Relaxed structures: Imm2 SrSi6N8(100) on Pnma ScAlO3(110)

1 cell of SrSi6N8(100) on 1 of ScAlO3(110), with [001] along [001]; the film is strained by +2.5% and −4.2% in the plane and +1.0% along its normal. The learned potential PET-MAD placed the film on the substrate, for up to three pairs of terminations. DFT then relaxed up to 6 Å on each side of the interface, with the rest of the substrate held and the rest of the film rigid, and the same atoms of each slab alone.

The interface (18 Al, 40 N, 54 O, 18 Sc, 30 Si and 5 Sr atoms), relaxed in r2SCAN+rVV10:
165
Lattice="4.9255 0 0 0 8.8816 0 0 0 53.76" pbc="T T F"
O 1.853 6.829 7.149
Sc 0.083 6.394 7.643
O 4.201 8.263 7.592
O 3.869 4.434 7.739
Al 2.651 7.757 8.401
Al 0.103 3.493 8.634
O 1.282 2.21 8.745
Sc 0.035 0.516 9.12
O 0.82 5.021 9.251
O 3.518 6.539 9.46
O 1.039 7.615 9.515
O 2.977 0.311 9.593
Sc 2.766 4.671 9.557
O 3.895 2.799 9.85
Al 2.361 1.868 10.414
Al 0.09 6.303 10.525
O 0.885 0.933 11.058
O 1.83 3.464 11.253
Sc 2.368 8.005 11.278
O 4.013 4.973 11.47
O 1.533 6.104 11.632
O 4.342 7.624 11.725
Sc 4.799 3.058 11.841
O 3.37 1.282 12.016
Al 4.916 0.327 12.594
Al 2.453 4.769 12.55
O 1.522 8.266 13.154
Sc 0.104 6.443 13.348
O 0.585 1.919 13.461
O 3.404 3.487 13.62
O 0.941 4.528 13.666
O 3.048 6.096 13.825
Sc 2.567 1.573 13.938
O 3.984 8.63 14.131
Al 0 3.24 14.699
Al 2.463 7.68 14.699
O 0.941 6.73 15.267
Sc 2.359 4.907 15.46
O 1.878 0.383 15.573
O 3.984 1.951 15.732
O 1.522 2.992 15.778
O 4.34 4.56 15.937
Sc 4.822 0.036 16.05
O 3.404 7.094 16.244
Al 2.463 1.703 16.811
Al 0 6.144 16.811
O 1.522 5.194 17.379
Sc 0.104 3.37 17.572
O 0.585 7.729 17.686
O 3.404 0.415 17.845
O 0.941 1.456 17.89
O 3.048 3.023 18.049
Sc 2.567 7.382 18.163
O 3.984 5.558 18.356
Al 0 0.167 18.924
Al 2.463 4.608 18.924
O 0.941 3.658 19.491
Sc 2.359 1.834 19.685
O 1.878 6.193 19.798
O 3.984 7.76 19.957
O 1.522 8.802 20.002
O 4.34 1.488 20.162
Sc 4.822 5.846 20.275
O 3.404 4.022 20.468
Al 0.002 3.075 21.043
Al 2.467 7.52 21.029
O 1.554 2.144 21.61
Sc 0.112 0.338 21.829
O 0.584 4.673 21.895
O 3.386 6.191 22.063
O 0.921 7.289 22.118
O 3.063 8.822 22.276
Sc 2.544 4.267 22.354
O 4.032 2.518 22.596
Al 4.897 5.979 23.11
Al 2.519 1.553 23.195
O 0.999 0.557 23.739
Sc 2.253 7.674 23.874
O 1.913 3.14 24.031
O 1.491 5.756 24.164
O 4.021 4.664 24.271
O 4.213 7.283 24.392
O 3.537 1.059 24.639
Sc 4.863 2.67 24.645
Al 2.423 4.573 25.199
Al 4.744 8.874 25.359
Sc 4.783 5.977 25.895
O 1.247 7.729 25.871
O 0.979 4.028 26.194
N 1.083 1.306 26.357
O 3.031 5.643 26.517
Si 1.964 8.78 26.947
N 3.374 2.945 27.023
N 3.649 8.463 26.994
Si 1.707 2.737 27.053
Si 4.415 0.138 28.444
Si 4.242 2.451 28.419
N 1.183 8.426 28.492
N 0.994 3.018 28.599
Sr 2.02 5.623 28.792
N 3.499 3.037 29.91
N 3.621 8.38 29.898
Si 1.8 2.684 30.121
Si 1.901 8.679 30.084
N 4.057 5.693 30.168
N 1.507 1.221 30.834
Si 4.321 4.215 30.885
Si 4.364 7.165 30.882
N 1.165 7.416 31.039
N 1.105 3.931 31.095
Sr 4.348 1.253 32.484
N 3.612 3.997 32.485
Si 1.932 4.53 32.484
Si 1.933 6.849 32.483
N 3.613 7.384 32.483
N 1.141 3.955 33.917
N 1.14 7.423 33.918
N 1.507 1.248 34.144
Si 4.341 4.245 34.08
Si 4.342 7.135 34.076
N 3.969 5.69 34.796
Si 1.878 2.694 34.862
Si 1.879 8.684 34.861
N 3.602 2.983 35.021
N 3.604 8.395 35.023
Si 4.395 0.089 36.455
Si 4.396 2.409 36.454
N 1.151 2.943 36.455
Sr 1.885 5.694 36.456
N 1.149 8.437 36.456
N 3.602 2.982 37.889
N 3.604 8.396 37.888
Si 1.879 2.694 38.048
N 3.97 5.689 38.116
Si 1.878 8.686 38.051
N 1.506 1.25 38.768
Si 4.341 4.243 38.832
Si 4.341 7.135 38.833
N 1.142 3.954 38.994
N 1.139 7.424 38.993
Sr 4.348 1.253 40.427
N 3.612 3.997 40.428
Si 1.932 4.53 40.427
Si 1.933 6.849 40.426
N 3.613 7.384 40.426
N 1.133 3.932 41.835
N 1.134 7.449 41.836
Si 4.348 4.22 42.013
Si 4.349 7.162 42.012
N 1.46 1.248 42.177
N 4.019 5.691 42.708
Si 1.858 2.717 42.82
Si 1.86 8.661 42.82
N 3.591 2.979 42.97
N 3.594 8.403 42.971
N 1.084 3.019 44.435
N 1.084 8.361 44.437
Si 4.316 2.509 44.516
Sr 2.436 5.687 44.526
Si 4.316 8.878 44.514
N 3.47 3.396 45.727
N 3.471 7.986 45.723
Si 2.058 2.559 45.779
Si 2.055 8.819 45.783
N 1.572 1.25 46.63

The strained slab of Imm2 SrSi6N8(100) alone (40 N, 30 Si and 5 Sr atoms), relaxed in r2SCAN+rVV10:
75
Lattice="4.9255 0 0 0 8.8816 0 0 0 33.6" pbc="T T F"
N 1.595 1.247 6.594
Si 2.053 2.551 7.465
N 3.469 3.387 7.54
N 3.469 7.988 7.54
Si 2.053 8.824 7.465
Si 4.309 0.002 8.74
Si 4.309 2.491 8.74
Sr 2.417 5.687 8.746
N 1.078 2.992 8.821
N 1.078 8.383 8.822
N 3.585 2.967 10.293
N 3.586 8.407 10.292
Si 1.851 2.712 10.437
Si 1.852 8.663 10.436
N 4.014 5.687 10.542
N 1.444 1.246 11.083
Si 4.341 4.212 11.239
Si 4.342 7.162 11.239
N 1.128 3.932 11.419
N 1.129 7.443 11.418
Sr 4.346 1.25 12.831
N 3.61 3.994 12.832
Si 1.93 4.527 12.831
Si 1.93 6.846 12.83
N 3.611 7.38 12.831
N 1.139 3.952 14.264
N 1.137 7.42 14.265
Si 4.338 4.242 14.427
Si 4.339 7.132 14.424
N 1.504 1.245 14.491
N 3.967 5.687 15.143
Si 1.876 2.691 15.209
Si 1.876 8.681 15.208
N 3.599 2.98 15.368
N 3.602 8.392 15.37
Si 4.393 0.086 16.802
Si 4.393 2.406 16.802
N 1.148 2.94 16.802
Sr 1.883 5.691 16.803
N 1.147 8.434 16.803
N 3.6 2.979 18.236
N 3.601 8.393 18.235
Si 1.877 2.691 18.395
Si 1.876 8.683 18.398
N 3.967 5.686 18.463
N 1.504 1.246 19.115
Si 4.339 4.24 19.179
Si 4.339 7.132 19.181
N 1.139 3.951 19.342
N 1.137 7.421 19.34
Sr 4.346 1.25 20.774
N 3.61 3.994 20.775
Si 1.93 4.527 20.774
Si 1.93 6.846 20.773
N 3.611 7.38 20.774
N 1.13 3.929 22.182
N 1.131 7.446 22.183
Si 4.345 4.216 22.36
Si 4.347 7.159 22.359
N 1.458 1.245 22.524
N 4.017 5.688 23.056
Si 1.855 2.714 23.167
Si 1.858 8.658 23.168
N 3.589 2.975 23.317
N 3.591 8.4 23.318
N 1.082 3.016 24.782
N 1.082 8.358 24.785
Si 4.313 2.506 24.863
Sr 2.434 5.684 24.873
Si 4.313 8.875 24.862
Si 2.055 2.556 26.127
N 3.468 3.393 26.074
N 3.469 7.983 26.07
Si 2.053 8.816 26.13
N 1.57 1.247 26.978

The interface (18 Al, 40 N, 54 O, 18 Sc, 30 Si and 5 Sr atoms), relaxed in r2SCAN+rVV10:
165
Lattice="4.9255 0 0 0 8.8816 0 0 0 53.76" pbc="T T F"
O 2.222 8.846 6.749
Sc 2.658 1.879 6.933
O 4.632 1.795 7.094
O 3.269 3.928 7.366
Al 4.838 3.369 8.088
Al 2.444 7.834 8.118
O 1.549 2.369 8.583
O 0.601 4.911 8.722
Sc 0.146 0.689 8.817
O 3.297 6.521 8.925
O 0.899 7.657 8.987
Sc 2.523 4.582 9.143
O 3.107 0.279 9.208
O 4.035 2.71 9.588
Al 4.898 6.27 9.896
Al 2.482 1.861 10.17
O 0.993 0.883 10.676
O 1.874 3.455 10.927
Sc 2.352 7.919 10.88
O 3.973 5.014 11.033
O 1.473 6.071 11.116
O 4.327 7.622 11.271
Sc 4.834 3.153 11.457
O 3.418 1.281 11.649
Al 2.46 4.788 12.122
Al 4.923 0.325 12.178
O 1.522 8.266 12.732
Sc 0.104 6.443 12.925
O 0.585 1.919 13.039
O 3.404 3.487 13.198
O 0.941 4.528 13.243
O 3.048 6.096 13.402
Sc 2.567 1.573 13.516
O 3.984 8.63 13.709
Al 0 3.24 14.277
Al 2.463 7.68 14.277
O 0.941 6.73 14.844
Sc 2.359 4.907 15.038
O 1.878 0.383 15.151
O 3.984 1.951 15.31
O 1.522 2.992 15.356
O 4.34 4.56 15.515
Sc 4.822 0.036 15.628
O 3.404 7.094 15.821
Al 2.463 1.703 16.389
Al 0 6.144 16.389
O 1.522 5.194 16.957
Sc 0.104 3.37 17.15
O 0.585 7.729 17.263
O 3.404 0.415 17.422
O 0.941 1.456 17.468
O 3.048 3.023 17.627
Sc 2.567 7.382 17.74
O 3.984 5.558 17.934
Al 0 0.167 18.501
Al 2.463 4.608 18.501
O 0.941 3.658 19.069
Sc 2.359 1.834 19.262
O 1.878 6.193 19.376
O 3.984 7.76 19.535
O 1.522 8.802 19.58
O 4.34 1.488 19.739
Sc 4.822 5.846 19.853
O 3.404 4.022 20.046
Al 0.002 3.08 20.598
Al 2.467 7.5 20.638
O 1.513 2.14 21.159
Sc 0.097 0.27 21.361
O 0.609 4.656 21.499
O 3.447 6.193 21.61
O 0.956 7.278 21.73
Sc 2.577 4.343 21.914
O 3.044 8.84 21.855
O 3.93 2.521 22.116
Al 2.449 1.533 22.648
Al 0.02 5.977 22.827
O 0.879 0.733 23.252
Sc 2.359 7.686 23.57
O 1.83 3.084 23.692
O 4.024 4.598 23.724
O 1.619 5.739 23.81
O 4.292 7.274 23.946
Sc 4.762 2.681 23.979
O 3.521 1.047 24.236
Al 2.523 4.523 24.683
Al 4.91 8.673 24.822
O 1.706 8.452 25.253
Sc 2.237 1.579 25.781
O 2.87 3.556 26.04
O 0.226 1.827 26.165
N 4.492 8.261 26.638
Si 4.495 0.888 27.411
N 2.704 6.125 27.53
Si 4.126 6.947 27.528
N 2.881 1.347 27.698
Sr 3.576 3.829 28.449
N 0.211 6.507 28.84
Si 1.921 6.958 28.813
Si 2.029 0.484 28.914
N 0.361 1.033 28.92
N 2.686 6.435 30.322
N 2.754 0.988 30.404
Si 4.49 0.76 30.509
Si 4.42 6.7 30.498
N 2.319 3.726 30.581
N 4.865 8.156 31.134
Si 1.984 2.269 31.304
Si 1.96 5.186 31.294
N 0.286 1.951 31.509
N 0.249 5.489 31.465
N 2.705 2.047 32.89
Si 4.386 2.58 32.889
Si 4.385 4.9 32.888
N 2.704 5.434 32.888
Sr 1.97 8.185 32.889
N 0.251 2.005 34.322
N 0.252 5.473 34.322
Si 1.977 2.295 34.484
Si 1.976 5.185 34.481
N 4.811 8.18 34.549
N 2.348 3.741 35.201
Si 4.439 0.744 35.267
Si 4.439 6.734 35.265
N 2.716 1.033 35.426
N 2.713 6.446 35.428
Si 1.922 0.459 36.859
N 0.241 0.993 36.86
Sr 4.433 3.744 36.86
N 0.242 6.488 36.861
Si 1.923 7.021 36.86
N 2.715 1.032 38.294
N 2.714 6.446 38.293
Si 4.439 0.744 38.453
N 2.348 3.739 38.52
Si 4.44 6.736 38.456
Si 1.976 2.293 39.237
Si 1.977 5.185 39.238
N 4.811 8.181 39.173
N 0.251 2.005 39.399
N 0.253 5.474 39.397
N 2.705 2.047 40.833
Si 4.386 2.58 40.832
Si 4.385 4.9 40.831
N 2.704 5.434 40.831
Sr 1.97 8.185 40.832
N 0.26 1.982 42.24
N 0.258 5.499 42.24
Si 1.97 2.27 42.418
Si 1.969 5.212 42.417
N 4.857 8.18 42.581
N 2.298 3.741 43.113
Si 4.46 0.767 43.224
Si 4.457 6.712 43.225
N 2.727 1.029 43.375
N 2.724 6.453 43.376
N 0.308 1.069 44.84
N 0.308 6.412 44.842
Si 2.002 0.559 44.921
Sr 3.882 3.738 44.931
Si 2.002 6.928 44.919
N 2.847 1.446 46.132
N 2.846 6.037 46.128
Si 4.26 0.609 46.184
Si 4.262 6.869 46.188
N 4.746 8.182 47.035
